Relaxed surfaces of AlZr3Ru12C4 (Cmmm)

Miller indices refer to the conventional cell with roughly a = 16.2 Å, b = 8.1 Å, c = 8.1 Å. A slab's termination, or an adsorbate's site, needn't be the most stable one. Unless it was free, the lattice is the bulk crystal's, which may come from another functional.

A (001) slab (2 Al, 8 C, 24 Ru and 6 Zr atoms), relaxed in RPBE with the first 20 atoms held:
40
Lattice="8.1798 0 0 -4.0899 8.1835 0 0 0 21.1523" pbc="T T F"
Ru 0 0 9.535
C 2.038 0 9.539
Ru 4.09 0 9.531
C 6.141 0 9.539
Ru 2.031 2.046 9.53
Ru 6.149 2.046 9.53
C -2.045 4.092 9.538
Ru 0 4.093 9.533
C 2.045 4.092 9.538
Ru 4.09 4.09 9.533
Ru -2.059 6.137 9.53
Ru 2.059 6.137 9.53
Ru 2.034 0 11.591
Ru 6.146 0 11.591
Zr 0 2.034 11.591
Zr 4.09 2.055 11.591
Ru -2.045 4.092 11.591
Ru 2.045 4.092 11.591
Zr 0 6.129 11.591
Zr 4.09 6.149 11.591
Ru 2.008 0 7.592
Ru 6.171 0 7.592
Zr 4.09 2.022 7.618
Ru -2.045 4.092 7.59
Ru 2.045 4.092 7.59
Zr 0 6.161 7.618
Al 0 2.08 7.761
Al 4.09 6.103 7.761
Ru 0 0 13.501
Ru 4.09 0 13.499
Ru 2.047 2.046 13.499
Ru 6.133 2.046 13.499
Ru 0 4.096 13.499
Ru 4.09 4.087 13.499
Ru -2.043 6.138 13.499
Ru 2.043 6.138 13.499
C 2.047 0 13.727
C 6.133 0 13.727
C -2.045 4.092 13.725
C 2.045 4.092 13.725

A (001) slab (2 Al, 8 C, 24 Ru and 6 Zr atoms), relaxed in RPBE with the first 20 atoms held:
40
Lattice="8.1798 0 0 -4.0899 8.1835 0 0 0 21.1523" pbc="T T F"
Ru 2.008 0 6.342
Ru 6.171 0 6.342
Ru -2.045 4.092 6.34
Ru 2.045 4.092 6.34
Zr 4.09 2.022 6.368
Zr 0 6.161 6.368
Al 0 2.08 6.511
Al 4.09 6.103 6.511
Ru 0 0 8.285
C 2.038 0 8.289
Ru 4.09 0 8.281
C 6.141 0 8.289
Ru 2.031 2.046 8.28
Ru 6.149 2.046 8.28
C -2.045 4.092 8.288
Ru 0 4.093 8.283
C 2.045 4.092 8.288
Ru 4.09 4.09 8.283
Ru -2.059 6.137 8.28
Ru 2.059 6.137 8.28
Ru 2.04 0 10.361
Ru 6.14 0 10.361
Zr 0 2.042 10.447
Zr 4.09 2.05 10.435
Ru -2.045 4.092 10.361
Ru 2.045 4.092 10.361
Zr 0 6.133 10.435
Zr 4.09 6.141 10.447
Ru 0 0 12.29
Ru 4.09 0 12.29
Ru 2.047 2.045 12.289
Ru 6.133 2.045 12.289
Ru 0 4.097 12.29
Ru 4.09 4.087 12.29
Ru -2.043 6.138 12.289
Ru 2.043 6.138 12.289
C 2.046 0 12.512
C 6.133 0 12.512
C -2.045 4.092 12.51
C 2.045 4.092 12.51

A (001) slab (2 Al, 8 C, 24 Ru and 6 Zr atoms), relaxed in RPBE with the first 20 atoms held:
40
Lattice="8.1798 0 0 -4.0899 8.1835 0 0 0 21.1523" pbc="T T F"
C 2.047 0 6.175
C 6.133 0 6.175
C -2.045 4.092 6.178
C 2.045 4.092 6.178
Ru 0 0 6.401
Ru 4.09 0 6.404
Ru 2.047 2.046 6.404
Ru 6.133 2.046 6.404
Ru 0 4.096 6.403
Ru 4.09 4.087 6.403
Ru -2.043 6.138 6.404
Ru 2.043 6.138 6.404
Ru 2.034 0 8.311
Ru 6.146 0 8.311
Zr 0 2.034 8.311
Zr 4.09 2.055 8.311
Ru -2.045 4.092 8.311
Ru 2.045 4.092 8.311
Zr 0 6.129 8.311
Zr 4.09 6.149 8.311
Ru 0 0 10.346
C 2.034 0 10.392
C 6.146 0 10.392
Ru 2.064 2.044 10.434
Ru 6.116 2.044 10.434
C -2.045 4.092 10.395
Ru 0 4.116 10.437
C 2.045 4.092 10.395
Ru 4.09 4.068 10.437
Ru -2.026 6.139 10.434
Ru 2.026 6.139 10.434
Ru 4.09 0 10.505
Al 0 2.072 12.173
Al 4.09 6.111 12.173
Ru 1.948 0 12.344
Ru 6.232 0 12.344
Zr 4.09 2.023 12.351
Ru -2.045 4.092 12.351
Ru 2.045 4.092 12.351
Zr 0 6.161 12.351

A (001) slab with N added as an adsorbate (2 Al, 8 C, 1 N, 24 Ru and 6 Zr atoms), relaxed in RPBE with the first 20 atoms held:
41
Lattice="8.1798 0 0 -4.0899 8.1835 0 0 0 21.1523" pbc="T T F"
C 2.047 0 6.175
C 6.133 0 6.175
C -2.045 4.092 6.178
C 2.045 4.092 6.178
Ru 0 0 6.401
Ru 4.09 0 6.404
Ru 2.047 2.046 6.404
Ru 6.133 2.046 6.404
Ru 0 4.096 6.403
Ru 4.09 4.087 6.403
Ru -2.043 6.138 6.404
Ru 2.043 6.138 6.404
Ru 2.034 0 8.311
Ru 6.146 0 8.311
Zr 0 2.034 8.311
Zr 4.09 2.055 8.311
Ru -2.045 4.092 8.311
Ru 2.045 4.092 8.311
Zr 0 6.129 8.311
Zr 4.09 6.149 8.311
C 2.027 0 10.374
Ru 4.089 0 10.394
C 6.152 0 10.374
Ru 2.047 2.048 10.424
Ru 6.132 2.048 10.424
C -2.045 4.091 10.413
Ru 0 4.095 10.387
C 2.045 4.092 10.413
Ru 4.09 4.088 10.387
Ru -2.043 6.135 10.425
Ru 2.042 6.135 10.425
Ru 0 0 10.47
Al 0.001 2.112 12.152
Al 4.088 6.07 12.151
Ru 2.183 0.001 12.34
Ru 5.995 0 12.34
Zr 4.09 2.014 12.443
Ru -2.045 4.091 12.362
Ru 2.044 4.091 12.362
Zr -0.001 6.169 12.443
N 4.088 0 13.295

A (001) slab with N added as an adsorbate (2 Al, 8 C, 1 N, 24 Ru and 6 Zr atoms), relaxed in RPBE with the first 20 atoms held:
41
Lattice="8.1798 0 0 -4.0899 8.1835 0 0 0 21.1523" pbc="T T F"
C 2.047 0 6.175
C 6.133 0 6.175
C -2.045 4.092 6.178
C 2.045 4.092 6.178
Ru 0 0 6.401
Ru 4.09 0 6.404
Ru 2.047 2.046 6.404
Ru 6.133 2.046 6.404
Ru 0 4.096 6.403
Ru 4.09 4.087 6.403
Ru -2.043 6.138 6.404
Ru 2.043 6.138 6.404
Ru 2.034 0 8.311
Ru 6.146 0 8.311
Zr 0 2.034 8.311
Zr 4.09 2.055 8.311
Ru -2.045 4.092 8.311
Ru 2.045 4.092 8.311
Zr 0 6.129 8.311
Zr 4.09 6.149 8.311
Ru 0 0.004 10.323
Ru 4.09 4.081 10.332
C 2.037 0 10.4
C 6.143 0 10.4
C -2.037 4.088 10.378
C 2.037 4.088 10.378
Ru -2.038 6.136 10.443
Ru 2.038 6.136 10.443
Ru 2.049 2.052 10.462
Ru 6.131 2.052 10.462
Ru 0 4.115 10.523
Ru 0 8.164 10.518
Al 0 2.041 12.169
Al 4.09 6.203 12.253
Zr 4.09 1.934 12.403
Ru 2.293 4.135 12.356
Ru 5.887 4.135 12.356
Zr 0 6.161 12.377
Ru -2.184 8.166 12.352
Ru 2.184 8.166 12.352
N 4.09 4.179 13.166
